Relaxed point defects in MgZnSiO4 (Imma)

Each is one defect in a periodic cell, named by the atoms that it adds and removes. Nearby atoms may have rearranged, and its site needn't be the most stable one. Unless it was free, the lattice is the bulk crystal's, which may come from another functional.

O in place of one Mg atom (Mg15O65Si16Zn16, charge -2), loosely relaxed in r2SCAN:
112
Lattice="-5.6906 0 -8.3388 -5.6906 0 8.3388 0 11.5079 0" pbc="T T T"
Mg -5.692 8.634 -8.101
O -5.692 2.879 -6.582
Zn -4.286 1.456 -6.277
Zn -7.101 4.3 -6.261
Zn -4.284 4.298 -6.259
O -5.692 11.35 -6.252
O -5.691 5.907 -6.24
O -5.692 8.629 -6.001
Si -5.691 7.146 -5.162
Si -5.692 10.117 -5.168
O -7.058 7.181 -4.272
O -4.325 7.18 -4.272
O -7.059 10.085 -4.278
O -4.325 10.085 -4.277
Mg -8.533 5.764 -4.159
Mg -2.85 5.763 -4.159
O -7.062 1.399 -4.124
O -4.321 1.398 -4.124
O -7.06 4.361 -4.115
O -4.323 4.361 -4.115
Mg -8.565 2.891 -3.937
Mg -2.819 2.891 -3.937
Si -5.692 1.408 -3.211
Si -5.692 4.34 -3.201
O -5.691 2.872 -2.459
O -8.535 8.63 -2.413
O -2.85 8.629 -2.413
O -5.691 0.132 -2.165
O -8.59 0.132 -2.132
O -2.794 0.135 -2.13
O -5.692 5.601 -2.14
Zn -7.111 7.2 -2.074
Zn -4.272 7.199 -2.072
Zn -7.115 10.066 -2.084
Zn -4.267 10.065 -2.083
O -8.528 5.629 -2.05
O -2.855 5.625 -2.05
O -8.551 2.872 -1.826
O -2.833 2.877 -1.827
O -5.692 8.625 -1.807
Si -8.591 1.366 -1.029
Si -2.793 1.371 -1.027
Si -8.555 4.359 -0.991
Si -2.831 4.36 -0.983
Mg -5.694 0.128 -0.06
O -7.335 1.217 -0.086
O -4.05 1.213 -0.087
O -9.97 1.414 -0.143
O -1.412 1.413 -0.144
O -9.945 4.335 -0.119
O -1.435 4.334 -0.121
Mg -5.692 5.617 -0.061
O -7.281 4.429 -0.029
O -4.108 4.428 -0.027
O -9.91 7.175 0.074
O -7.172 7.175 0.063
O -4.215 7.176 0.063
O -1.474 7.175 0.074
O -9.906 10.092 0.051
O -7.167 10.055 0.055
O -4.218 10.055 0.055
O -1.478 10.092 0.052
Mg -5.692 8.62 0.244
Si -8.532 10.112 0.94
Si -2.853 10.109 0.94
Si -2.852 7.149 0.954
Si -8.534 7.153 0.956
O -5.689 2.419 1.428
O -8.541 8.634 1.788
O -2.842 8.631 1.786
Zn -7.222 1.38 1.946
Zn -4.155 1.379 1.948
Zn -7.221 4.379 1.95
Zn -4.165 4.379 1.952
O -8.572 11.322 2.048
O -2.81 11.319 2.047
Zn -1.408 1.456 2.062
O -8.567 5.938 2.06
O -2.817 5.939 2.061
O -5.693 5.989 2.057
O -5.693 11.298 2.069
O -5.692 8.633 2.342
O -8.558 2.878 2.368
O -2.824 2.881 2.37
O -5.695 3.381 2.55
Si -5.692 7.157 3.164
Si -5.692 10.11 3.155
Mg -8.54 8.633 3.89
Mg -2.843 8.632 3.889
Mg -8.532 0.001 4.142
Mg -2.853 0.002 4.139
O -7.058 7.188 4.069
O -4.325 7.189 4.07
O -7.061 10.08 4.055
O -4.323 10.079 4.056
O -7.068 1.41 4.204
O -4.316 1.41 4.206
O -7.107 4.397 4.37
O -4.275 4.398 4.367
Si -5.692 1.398 5.08
Si -5.69 4.385 5.16
O -5.693 2.866 5.941
O -5.693 0.14 6.152
O -5.693 5.648 6.237
Zn -7.12 7.201 6.236
Zn -4.266 7.202 6.235
Zn -7.11 10.055 6.2
Zn -4.277 10.054 6.2
O -5.693 8.635 6.544
Mg -5.691 2.876 8.04
Mg -5.692 5.755 8.321
Mg -5.691 11.504 8.289

O in place of one Mg atom (Mg15O65Si16Zn16, charge -4), loosely relaxed in r2SCAN:
112
Lattice="-5.6906 0 -8.3388 -5.6906 0 8.3388 0 11.5079 0" pbc="T T T"
Mg -5.691 8.595 -8.13
O -5.693 2.843 -6.622
O -5.691 5.868 -6.265
O -5.692 11.32 -6.259
O -5.692 8.601 -6.02
Si -5.691 7.107 -5.194
Si -5.692 10.083 -5.178
O -7.06 7.142 -4.303
O -4.324 7.141 -4.303
O -4.33 10.05 -4.284
O -7.053 10.05 -4.284
O -7.044 4.32 -4.16
O -4.34 4.32 -4.159
O -7.051 1.341 -4.119
O -4.334 1.341 -4.118
Mg -8.481 2.803 -3.91
Mg -2.903 2.802 -3.91
Si -5.693 1.365 -3.197
Si -5.692 4.309 -3.248
O -5.692 2.846 -2.48
O -8.547 8.639 -2.447
O -2.836 8.639 -2.447
O -5.692 5.569 -2.195
Zn -7.127 7.191 -2.151
Zn -4.257 7.191 -2.152
O -8.524 0.123 -2.063
O -5.692 0.121 -2.123
O -2.861 0.123 -2.062
O -8.513 5.602 -2.078
O -2.871 5.601 -2.077
Zn -7.115 10.019 -2.033
Zn -4.268 10.018 -2.033
O -8.472 2.827 -1.78
O -2.912 2.826 -1.779
O -5.692 8.606 -1.803
Si -8.526 1.357 -0.961
Si -2.858 1.356 -0.96
Si -8.538 4.346 -1.011
Si -2.846 4.345 -1.01
O -9.945 4.309 -0.161
O -1.439 4.309 -0.161
Mg -5.692 5.595 -0.169
O -9.94 1.383 -0.123
O -1.445 1.383 -0.122
O -7.34 7.21 -0.148
O -4.043 7.213 -0.149
Mg -5.691 0.047 0.008
O -7.272 1.25 0.016
O -4.113 1.253 0.017
O -7.277 4.421 -0.022
O -4.106 4.422 -0.021
O -9.967 7.137 0.06
O -1.415 7.137 0.06
O -7.145 10.036 0.09
O -4.239 10.037 0.09
O -9.895 10.066 0.055
O -1.487 10.065 0.056
Mg -5.692 8.42 0.375
Si -8.56 7.107 0.894
Si -2.823 7.108 0.893
Si -8.522 10.075 0.957
Si -2.861 10.076 0.956
O -5.688 6.594 1.51
O -8.552 8.581 1.765
O -2.832 8.582 1.765
Zn -9.948 1.418 2.025
Zn -1.437 1.418 2.025
Zn -7.09 1.498 2.021
Zn -4.295 1.499 2.022
O -5.693 2.878 2.032
Zn -9.951 4.277 2.022
Zn -7.079 4.279 2.008
Zn -4.309 4.281 2.011
Zn -1.436 4.278 2.019
O -8.535 5.882 1.996
O -2.847 5.883 1.996
O -8.567 11.285 2.055
O -2.816 11.285 2.056
O -5.691 11.396 2.138
O -8.572 2.844 2.369
O -2.813 2.845 2.369
O -5.692 8.729 2.43
Si -5.692 6.992 3.088
Si -5.692 10.149 3.204
O -5.692 5.276 3.323
Mg -8.51 8.616 3.859
Mg -2.873 8.616 3.859
O -7.103 7.208 4.007
O -4.28 7.208 4.007
Mg -8.504 5.69 4.135
Mg -2.879 5.69 4.135
O -7.067 10.124 4.104
O -4.316 10.124 4.104
Mg -8.541 11.478 4.147
Mg -2.844 11.478 4.146
O -7.076 1.357 4.243
O -4.309 1.357 4.243
O -7.284 4.166 4.518
O -4.101 4.167 4.516
Si -5.692 4.451 4.89
Si -5.693 1.408 5.126
O -5.693 2.853 5.929
O -5.693 5.658 6.104
Zn -7.103 7.182 6.138
Zn -4.282 7.182 6.136
O -5.692 0.129 6.198
Zn -7.111 10.053 6.205
Zn -4.273 10.053 6.205
O -5.692 8.635 6.525
Mg -5.692 2.855 7.969
Mg -5.691 5.718 8.212
Mg -5.692 11.478 8.294

O in place of one Mg atom (Mg15O65Si16Zn16, charge -1, atomic moments summing to 0.9 μB), loosely relaxed in r2SCAN:
112
Lattice="-5.6906 0 -8.3388 -5.6906 0 8.3388 0 11.5079 0" pbc="T T T"
Mg -5.692 8.635 -8.104
O -5.691 2.875 -6.575
Zn -7.094 1.457 -6.269
Zn -4.288 1.457 -6.27
Zn -7.093 4.297 -6.26
Zn -4.29 4.297 -6.259
O -5.692 5.909 -6.24
O -5.693 11.352 -6.249
O -5.692 8.63 -6.001
Si -5.692 7.148 -5.162
Si -5.692 10.116 -5.166
O -7.056 7.181 -4.266
O -4.329 7.181 -4.265
O -7.057 10.084 -4.271
O -4.327 10.085 -4.271
Mg -8.524 5.768 -4.15
O -7.064 1.401 -4.132
O -4.319 1.402 -4.133
O -7.064 4.355 -4.126
O -4.321 4.355 -4.125
Mg -2.862 5.769 -4.149
Mg -8.551 2.883 -3.934
Mg -2.833 2.884 -3.935
Si -5.692 1.411 -3.217
Si -5.693 4.336 -3.209
O -5.692 2.872 -2.46
O -8.536 8.63 -2.412
O -2.849 8.63 -2.412
O -5.691 0.139 -2.167
O -5.693 5.6 -2.151
O -8.575 0.145 -2.109
O -2.808 0.145 -2.109
O -8.536 5.612 -2.057
O -2.848 5.612 -2.057
Zn -7.111 7.203 -2.079
Zn -4.272 7.203 -2.078
Zn -7.115 10.057 -2.089
Zn -4.268 10.058 -2.088
O -8.545 2.876 -1.814
O -2.838 2.875 -1.815
O -5.692 8.626 -1.801
Si -8.581 1.377 -1.009
Si -2.802 1.377 -1.009
Si -8.55 4.361 -0.975
Si -2.833 4.361 -0.976
Mg -5.692 0.103 -0.085
O -7.31 1.245 -0.057
O -4.071 1.242 -0.056
O -9.96 1.417 -0.125
O -1.423 1.417 -0.125
O -9.945 4.335 -0.109
O -1.439 4.335 -0.11
Mg -5.693 5.623 -0.08
O -7.275 4.427 -0.008
O -4.11 4.427 -0.013
O -9.906 10.093 0.048
O -1.478 10.093 0.049
O -9.91 7.175 0.062
O -7.169 7.17 0.068
O -4.217 7.169 0.069
O -1.475 7.175 0.062
O -7.166 10.067 0.061
O -4.218 10.066 0.061
Mg -5.693 8.62 0.242
Si -8.539 7.158 0.949
Si -2.846 7.157 0.948
Si -8.537 10.108 0.939
Si -2.847 10.107 0.939
O -5.69 2.441 1.387
O -8.545 8.634 1.783
O -2.839 8.634 1.783
Zn -7.246 1.321 1.958
Zn -4.137 1.318 1.958
Zn -7.248 4.449 1.981
Zn -4.133 4.444 1.972
O -5.695 5.946 2.082
O -8.581 5.952 2.064
O -2.803 5.951 2.064
O -8.581 11.315 2.053
O -5.69 11.328 2.083
O -2.803 11.315 2.053
O -5.692 8.631 2.341
O -8.513 2.885 2.358
O -2.87 2.882 2.359
O -5.691 3.322 2.47
Si -5.693 7.156 3.17
Si -5.692 10.11 3.161
Mg -8.545 8.632 3.888
Mg -2.84 8.632 3.888
O -7.061 7.182 4.067
O -4.324 7.181 4.066
O -7.062 10.084 4.054
O -4.322 10.084 4.055
O -7.063 1.408 4.189
O -4.321 1.408 4.189
Mg -8.542 11.503 4.159
Mg -2.842 11.503 4.159
O -7.086 4.384 4.293
O -4.298 4.382 4.292
Si -5.692 1.39 5.08
Si -5.692 4.383 5.141
O -5.692 2.871 5.925
O -5.692 0.145 6.157
O -5.692 5.632 6.216
Zn -7.119 7.208 6.236
Zn -4.266 7.207 6.236
Zn -7.11 10.054 6.208
Zn -4.274 10.054 6.208
O -5.692 8.636 6.538
Mg -5.692 2.878 8.042
Mg -5.692 5.757 8.319
Mg -5.692 11.504 8.296

O in place of one Zn atom (Mg16O65Si16Zn15, charge -2), loosely relaxed in r2SCAN:
112
Lattice="-5.6906 0 -8.3388 -5.6906 0 8.3388 0 11.5079 0" pbc="T T T"
Mg -5.531 0.166 -8.045
Mg -5.697 8.691 -8.046
O -5.639 3.294 -6.72
O -5.424 1.873 -6.38
O -5.686 5.884 -6.221
O -5.821 11.085 -6.21
O -5.687 8.533 -5.942
Si -5.683 7.081 -5.127
Si -5.715 10 -5.091
Mg -8.538 5.744 -4.155
Mg -2.841 5.736 -4.157
O -7.061 7.128 -4.238
O -4.314 7.134 -4.23
O -7.081 10.002 -4.18
O -4.334 10.031 -4.215
O -7.053 4.33 -4.085
O -4.315 4.34 -4.056
Mg -8.541 11.468 -4.137
O -7.071 1.376 -4.016
Mg -2.882 2.844 -3.96
O -4.274 1.409 -3.917
Mg -8.508 2.855 -3.936
Si -5.67 1.37 -3.161
Si -5.683 4.345 -3.184
O -8.56 8.621 -2.367
O -2.828 8.625 -2.373
O -5.711 2.879 -2.338
O -8.503 0.115 -2.091
O -5.701 0.114 -2.081
O -8.497 5.641 -2.088
O -5.685 5.603 -2.12
O -2.847 5.636 -2.056
Zn -9.961 7.222 -2.054
Zn -7.106 7.214 -2.093
Zn -4.257 7.21 -2.094
Zn -7.109 10.046 -2.067
Zn -4.249 10.073 -2.085
O -2.838 0.123 -2.036
Zn -9.982 10.1 -2.035
Zn -1.408 10.122 -2.047
O -8.452 2.912 -1.893
O -2.849 2.887 -1.827
O -5.677 8.609 -1.771
Si -8.516 1.411 -1.078
Si -2.831 1.392 -0.995
Si -8.48 4.377 -1.036
Si -2.839 4.367 -1.011
O -9.892 1.486 -0.309
Mg -5.673 2.872 -0.268
O -9.852 4.387 -0.184
O -7.162 1.42 -0.146
O -4.206 1.412 -0.103
O -1.468 1.444 -0.115
O -7.13 4.349 -0.122
O -4.199 4.349 -0.096
O -1.474 4.375 -0.138
Mg -5.685 0.001 0.014
Mg -11.36 5.75 0.02
Mg -5.683 5.753 -0.017
O -9.904 7.189 0.098
O -7.162 7.17 0.089
O -4.208 7.166 0.102
O -1.468 7.174 0.106
O -9.882 10.11 0.084
O -7.152 10.073 0.071
O -4.217 10.076 0.099
O -1.495 10.108 0.081
Mg -5.683 8.631 0.257
Si -2.838 7.147 0.987
Si -8.532 7.165 0.981
Si -8.516 10.122 0.981
Si -2.842 10.111 0.984
O -5.678 2.855 1.749
O -8.529 8.635 1.811
O -2.841 8.623 1.825
Zn -7.421 1.491 1.913
Zn -9.782 4.313 2.013
O -8.485 11.316 2.047
Zn -1.503 1.286 2.146
Zn -4.36 1.425 2.137
Zn -4.25 4.249 2.058
Zn -1.486 4.341 2.087
O -8.521 5.947 2.064
O -5.679 5.901 2.114
O -2.853 5.897 2.058
O -5.697 11.345 2.108
O -2.897 11.334 2.083
Zn -7.007 4.321 2.151
O -2.826 2.839 2.384
O -8.418 3.042 2.412
O -5.696 8.624 2.353
Si -5.691 7.149 3.187
Si -5.71 10.122 3.189
Mg -8.527 8.632 3.929
Mg -2.869 8.613 3.937
Mg -8.604 0.03 4.062
O -7.054 7.168 4.081
O -4.321 7.16 4.072
O -7.074 10.086 4.082
O -4.34 10.073 4.084
O -7.069 1.42 4.249
O -4.308 4.337 4.246
O -4.315 1.411 4.257
O -7.04 4.376 4.3
Si -5.708 1.387 5.133
Si -5.669 4.372 5.162
O -5.676 2.885 5.959
O -5.689 0.136 6.181
O -5.658 5.632 6.219
Zn -7.1 7.225 6.27
O -5.694 8.638 6.583
Mg -5.643 2.867 8.027

O in place of one Zn atom (Mg16O65Si16Zn15, charge -4), loosely relaxed in r2SCAN:
112
Lattice="-5.6906 0 -8.3388 -5.6906 0 8.3388 0 11.5079 0" pbc="T T T"
Mg -5.683 5.741 -8.316
Mg -5.715 8.697 -8.078
Mg -5.465 0.151 -7.921
O -5.76 3.144 -6.662
O -4.292 0.806 -6.287
Zn -4.268 4.244 -6.255
O -5.688 5.871 -6.219
O -6.225 10.98 -6.23
O -5.698 8.516 -5.959
Zn -5.893 1.529 -5.685
Si -5.687 7.071 -5.136
Si -5.794 9.979 -5.109
O -4.312 7.142 -4.257
O -4.381 10.088 -4.293
Mg -8.531 5.747 -4.167
O -7.058 7.13 -4.24
O -7.097 9.966 -4.115
O -6.964 1.424 -4
Mg -8.53 2.886 -3.994
O -7.054 4.342 -4.036
O -4.337 4.346 -3.993
Mg -2.816 2.866 -3.9
O -4.298 1.507 -3.781
Si -5.706 4.369 -3.129
Si -5.659 1.417 -2.978
O -8.576 8.595 -2.363
O -2.855 8.639 -2.41
O -8.491 0.128 -2.194
O -5.747 2.93 -2.224
O -8.522 5.647 -2.078
O -5.701 5.645 -2.096
O -2.851 5.659 -2.078
Zn -7.113 7.225 -2.086
Zn -4.25 7.215 -2.111
Zn -1.423 7.275 -2.085
Zn -7.112 10.034 -2.086
Zn -1.422 10.196 -2.083
O -5.726 0.131 -1.985
O -2.878 0.134 -2.006
O -8.467 2.935 -1.959
Zn -4.226 10.11 -2.048
O -2.845 2.906 -1.812
O -5.652 8.595 -1.807
Si -8.556 1.42 -1.208
Si -2.81 1.397 -0.965
Si -8.514 4.369 -1.047
Si -2.857 4.389 -1.031
O -9.928 1.512 -0.426
O -7.26 1.426 -0.179
O -1.417 1.419 -0.163
Mg -5.69 2.885 -0.186
O -9.885 4.346 -0.186
O -1.489 4.403 -0.166
O -4.219 1.445 -0.113
O -7.167 4.344 -0.138
O -4.212 4.391 -0.13
O -7.129 9.969 -0.054
Mg -5.692 5.748 -0.005
O -1.536 10.055 0
Mg -5.726 0.002 0.137
O -9.913 7.146 0.085
O -7.168 7.132 0.068
O -4.2 7.172 0.102
O -1.466 7.178 0.1
O -9.844 10.087 0.115
O -4.222 10.067 0.075
Mg -5.642 8.62 0.235
Si -8.434 9.985 0.937
Si -8.539 7.074 0.965
Si -2.831 7.177 0.99
Si -2.837 10.164 0.979
Zn -8.355 1.52 1.504
O -5.631 2.951 1.755
O -8.525 8.524 1.787
O -2.831 8.643 1.823
Zn -1.544 4.274 1.98
O -8.537 5.872 2.046
O -8.027 11.01 2.047
O -2.978 11.355 2.041
Zn -4.268 1.473 2.082
Zn -4.268 4.31 2.085
O -5.694 5.938 2.103
O -2.842 5.936 2.062
O -5.57 11.353 2.126
Zn -6.996 4.268 2.171
O -5.707 8.644 2.346
O -2.899 2.949 2.404
O -8.469 3.134 2.48
Si -5.705 7.177 3.177
Si -5.702 10.163 3.19
Mg -8.721 0.132 3.787
Mg -2.896 8.62 3.934
Mg -8.519 8.69 3.906
Mg -2.811 0 4.03
Mg -8.538 5.741 4.142
O -7.07 7.18 4.068
O -4.334 7.171 4.064
O -4.32 10.065 4.093
O -7.019 10.067 4.155
O -7.113 1.427 4.319
O -4.31 1.449 4.275
O -7.043 4.403 4.323
O -4.321 4.39 4.291
Si -5.721 1.397 5.123
Si -5.677 4.391 5.19
O -5.688 2.907 5.968
O -5.658 0.127 6.149
O -5.682 5.658 6.24
Zn -4.31 10.113 6.222
Zn -4.287 7.217 6.279
O -5.683 8.639 6.575
Mg -5.717 2.865 8.057

O in place of one Zn atom (Mg16O65Si16Zn15, charge -1, atomic moments summing to 0.9 μB), loosely relaxed in r2SCAN:
112
Lattice="-5.6906 0 -8.3388 -5.6906 0 8.3388 0 11.5079 0" pbc="T T T"
Mg -5.698 8.656 -8.067
O -5.593 3.214 -6.641
O -5.813 11.163 -6.265
O -5.675 5.866 -6.227
O -5.31 2.016 -6.084
O -5.691 8.558 -5.965
Si -5.682 7.095 -5.142
Si -5.72 10.047 -5.137
O -7.058 7.13 -4.257
O -4.345 10.063 -4.25
Mg -8.537 5.744 -4.153
O -4.316 7.144 -4.245
O -7.081 10.034 -4.219
O -7.043 4.323 -4.09
O -4.314 4.342 -4.052
Mg -2.836 5.743 -4.149
Mg -8.559 11.471 -4.129
O -7.074 1.369 -4.017
Mg -2.878 2.86 -3.952
O -4.304 1.419 -3.941
Mg -8.507 2.847 -3.926
Si -5.679 4.356 -3.176
Si -5.689 1.374 -3.14
O -8.547 8.616 -2.388
O -2.845 8.628 -2.388
O -5.714 2.883 -2.329
O -8.539 0.124 -2.065
O -5.7 0.12 -2.071
O -8.507 5.626 -2.082
O -5.681 5.611 -2.112
Zn -9.959 7.216 -2.078
Zn -7.104 7.213 -2.092
Zn -4.262 7.21 -2.091
Zn -7.11 10.047 -2.077
Zn -4.259 10.071 -2.089
Zn -1.429 10.097 -2.088
O -2.829 0.143 -2.017
O -2.823 5.618 -2.034
O -8.504 2.896 -1.86
O -2.814 2.876 -1.792
O -5.68 8.616 -1.786
Si -8.558 1.402 -1.028
Si -2.818 1.389 -0.956
Si -8.489 4.372 -1.024
Si -2.816 4.36 -0.982
Mg -5.679 2.872 -0.256
O -9.93 1.469 -0.209
O -9.869 4.374 -0.154
O -7.182 1.424 -0.129
O -4.197 1.412 -0.077
O -7.14 4.346 -0.114
O -4.182 4.343 -0.08
O -1.44 4.341 -0.091
O -1.445 1.444 -0.039
Mg -11.362 5.767 -0.007
Mg -5.683 5.752 -0.007
Mg -5.695 11.506 0.024
Mg -11.29 0.041 0.107
O -9.897 7.182 0.084
O -7.155 7.179 0.076
O -4.211 7.164 0.091
O -1.472 7.161 0.098
O -9.887 10.084 0.062
O -7.159 10.079 0.055
O -4.224 10.073 0.088
O -1.498 10.09 0.065
Mg -5.688 8.634 0.248
Si -2.845 7.14 0.979
Si -8.522 7.185 0.967
Si -8.521 10.132 0.966
Si -2.852 10.097 0.969
O -5.67 2.852 1.761
O -8.529 8.649 1.801
O -2.847 8.616 1.812
Zn -7.414 1.512 1.929
Zn -9.738 4.413 1.976
O -8.493 11.33 2.029
Zn -1.485 1.235 2.125
Zn -4.351 1.412 2.135
Zn -4.237 4.231 2.061
Zn -1.497 4.372 2.095
O -5.676 5.897 2.116
O -2.859 5.893 2.053
O -8.5 5.982 2.065
O -5.698 11.344 2.106
O -2.904 11.313 2.073
Zn -6.99 4.318 2.164
O -2.773 2.818 2.38
O -8.44 3.067 2.409
O -5.698 8.623 2.357
Si -5.691 7.145 3.188
Si -5.715 10.122 3.185
Mg -8.539 8.638 3.914
Mg -2.859 8.615 3.92
Mg -8.607 0.032 4.039
O -7.051 7.172 4.091
O -4.319 7.158 4.073
O -7.079 10.09 4.081
O -4.349 10.07 4.09
O -7.082 1.422 4.239
O -4.327 1.405 4.249
O -4.301 4.325 4.235
O -7.036 4.374 4.297
Si -5.719 1.374 5.121
Si -5.661 4.372 5.15
O -5.677 2.876 5.942
O -5.702 0.142 6.204
O -5.653 5.617 6.222
Zn -7.109 7.223 6.253
Zn -4.284 10.056 6.267
O -5.701 8.629 6.57
Mg -5.635 2.878 7.964

O in place of one Zn atom (Mg16O65Si16Zn15, charge -3, atomic moments summing to 0.9 μB), loosely relaxed in r2SCAN:
112
Lattice="-5.6906 0 -8.3388 -5.6906 0 8.3388 0 11.5079 0" pbc="T T T"
Mg -5.639 0.078 -8.244
Mg -5.674 8.774 -7.958
O -5.771 3.198 -6.674
O -5.767 10.506 -6.56
O -5.38 0.992 -6.428
Zn -4.291 4.291 -6.175
O -5.663 5.824 -6.159
O -5.634 8.348 -5.854
Si -5.656 9.866 -5.136
Si -5.65 6.97 -5.022
O -4.295 10.042 -4.256
O -7.035 7.081 -4.157
O -4.271 7.075 -4.155
O -7.012 10.017 -4.231
Mg -8.454 11.504 -4.241
O -7.016 1.421 -4.058
Mg -8.529 5.746 -4.102
O -4.233 1.424 -3.966
O -7.041 4.342 -4.037
O -4.3 4.345 -4
Mg -2.805 2.842 -3.932
Mg -8.49 2.874 -3.939
Si -5.631 1.375 -3.188
Si -5.675 4.338 -3.136
O -8.498 8.626 -2.379
O -2.815 8.642 -2.389
O -5.681 2.864 -2.324
O -8.467 0.143 -2.158
O -5.668 0.111 -2.123
O -2.834 0.152 -2.069
O -5.678 5.599 -2.076
O -2.813 5.669 -2.072
Zn -4.223 7.213 -2.065
Zn -9.925 10.091 -2.092
Zn -7.063 10.065 -2.082
Zn -4.22 10.105 -2.064
O -8.508 5.66 -2.044
Zn -7.082 7.213 -2.041
Zn -9.933 7.251 -2.018
O -8.461 2.938 -1.91
O -2.848 2.919 -1.847
O -5.642 8.613 -1.771
Si -8.439 1.422 -1.134
Si -2.848 1.418 -1.026
Si -8.497 4.381 -1.015
Si -2.833 4.398 -1.032
O -9.815 1.492 -0.282
O -7.128 1.441 -0.213
O -1.465 1.48 -0.174
Mg -5.677 2.867 -0.232
O -9.862 4.366 -0.156
O -1.473 4.415 -0.167
O -4.204 1.433 -0.126
O -7.144 4.355 -0.111
O -4.184 4.39 -0.128
O -1.572 10.122 -0.074
Mg -11.341 5.757 0.049
Mg -5.673 5.754 0.025
O -9.767 10.108 -0.045
Mg -5.718 0.053 0.099
O -9.886 7.181 0.121
O -7.141 7.172 0.107
O -4.172 7.192 0.117
O -1.424 7.203 0.133
O -7.098 10.063 0.068
O -4.221 10.112 0.104
Mg -5.644 8.651 0.264
Si -8.479 10.09 0.944
Si -8.513 7.131 1.004
Si -2.799 7.198 1
Si -2.823 10.181 0.957
Zn -9.246 1.496 1.679
O -5.584 3.008 1.739
O -8.508 8.619 1.807
O -2.793 8.683 1.817
Zn -1.452 1.619 2.007
O -8.482 11.248 2.045
O -2.786 11.41 2.033
Zn -7.062 4.174 2.089
Zn -4.234 4.354 2.066
Zn -1.49 4.385 2.062
O -8.505 5.912 2.079
O -5.661 5.924 2.122
O -2.818 5.955 2.084
O -5.589 11.316 2.127
Zn -4.493 1.489 2.22
O -2.874 2.895 2.407
O -8.547 3.04 2.438
O -5.653 8.628 2.368
Si -5.661 7.152 3.196
Si -5.639 10.124 3.195
Mg -8.5 8.628 3.926
Mg -2.81 8.611 3.934
Mg -8.479 0.047 4.059
O -7.024 7.179 4.092
O -4.293 7.177 4.09
O -7.005 10.082 4.1
O -4.267 10.079 4.097
Mg -8.473 5.724 4.177
O -4.293 1.422 4.292
O -7.012 4.353 4.294
O -4.284 4.358 4.281
O -7.039 1.437 4.356
Si -5.676 1.407 5.187
Si -5.649 4.383 5.178
O -5.632 2.91 6.006
O -5.636 0.15 6.245
O -5.651 5.652 6.223
Zn -7.082 10.11 6.24
Zn -7.074 7.253 6.293
O -5.659 8.647 6.605
Mg -5.662 2.918 8.076

O in place of one Si atom (Mg16O65Si15Zn16, charge -2), loosely relaxed in r2SCAN:
112
Lattice="-5.6906 0 -8.3388 -5.6906 0 8.3388 0 11.5079 0" pbc="T T T"
Mg -5.691 5.753 -8.325
Mg -5.691 8.642 -8.066
O -5.691 2.92 -6.625
O -5.691 11.345 -6.29
Zn -7.09 4.305 -6.201
Zn -4.292 4.305 -6.201
O -5.691 5.939 -6.232
O -5.691 8.654 -5.986
Si -5.691 7.18 -5.152
Si -5.691 10.172 -5.144
O -7.011 1.457 -4.325
O -4.369 1.457 -4.326
O -7.068 7.196 -4.273
O -4.314 7.196 -4.273
O -7.081 10.088 -4.298
O -4.302 10.088 -4.298
Mg -8.491 0.015 -4.176
Mg -2.892 0.015 -4.176
Mg -8.525 5.766 -4.166
Mg -2.857 5.766 -4.166
O -7.049 4.401 -4.091
O -4.333 4.401 -4.091
Mg -8.434 2.903 -3.88
Mg -2.948 2.903 -3.881
O -5.693 0.934 -3.692
Si -5.691 4.37 -3.123
O -8.536 8.644 -2.384
O -2.846 8.644 -2.384
O -5.692 3.117 -2.188
O -8.553 0.183 -2.09
O -2.829 0.182 -2.09
O -5.691 5.725 -2.137
Zn -9.957 7.219 -2.071
Zn -7.115 7.188 -2.085
Zn -4.267 7.188 -2.086
Zn -1.425 7.219 -2.071
Zn -7.078 10.002 -2.069
Zn -4.304 10.002 -2.068
Zn -9.939 10.083 -2.083
Zn -1.443 10.083 -2.084
O -8.54 5.617 -2.045
O -2.843 5.617 -2.045
O -5.691 11.245 -1.875
O -8.538 2.892 -1.802
O -2.844 2.892 -1.803
O -5.691 8.484 -1.73
Si -8.511 1.395 -0.999
Si -2.871 1.395 -0.999
Si -8.529 4.37 -0.97
Si -2.853 4.37 -0.97
Mg -5.691 2.844 -0.319
O -9.902 1.418 -0.113
O -7.187 1.398 -0.054
O -4.194 1.398 -0.054
O -1.479 1.418 -0.113
O -9.909 4.353 -0.097
O -1.473 4.353 -0.097
O -7.191 4.367 -0.044
O -4.191 4.366 -0.044
Mg -5.691 5.748 -0.03
Mg -5.691 11.46 0.017
O -9.908 7.171 0.091
O -7.181 7.151 0.138
O -4.201 7.151 0.138
O -1.474 7.171 0.091
O -9.898 10.089 0.082
O -1.484 10.089 0.082
O -7.172 10.025 0.174
O -4.21 10.026 0.174
Mg -5.691 8.608 0.266
Si -8.55 7.136 1.007
Si -2.832 7.136 1.007
Si -8.546 10.098 1.009
Si -2.836 10.098 1.009
O -5.691 2.877 1.764
O -8.579 8.612 1.844
O -2.803 8.612 1.844
Zn -9.962 1.465 2.006
Zn -1.42 1.465 2.005
Zn -7.122 1.459 2.083
Zn -4.26 1.459 2.083
Zn -7.115 4.299 2.082
Zn -4.266 4.299 2.081
O -8.556 5.893 2.075
O -5.691 5.9 2.143
O -2.826 5.893 2.075
O -8.538 11.357 2.053
O -5.691 11.375 2.142
O -2.844 11.357 2.053
O -8.532 2.895 2.404
O -2.849 2.894 2.405
O -5.691 8.632 2.381
Si -5.691 7.149 3.203
Si -5.691 10.126 3.199
Mg -8.552 8.646 3.92
Mg -2.83 8.646 3.92
O -7.062 7.179 4.095
O -4.32 7.179 4.095
O -7.064 10.103 4.087
O -4.318 10.103 4.087
O -7.07 1.433 4.255
O -4.311 1.433 4.255
O -4.317 4.35 4.267
O -7.065 4.35 4.267
Si -5.691 1.403 5.135
Si -5.691 4.372 5.148
O -5.691 2.885 5.975
O -5.691 0.153 6.207
O -5.691 5.621 6.22
O -5.691 8.647 6.564
Mg -5.691 2.895 8.052
Mg -5.691 11.506 8.321
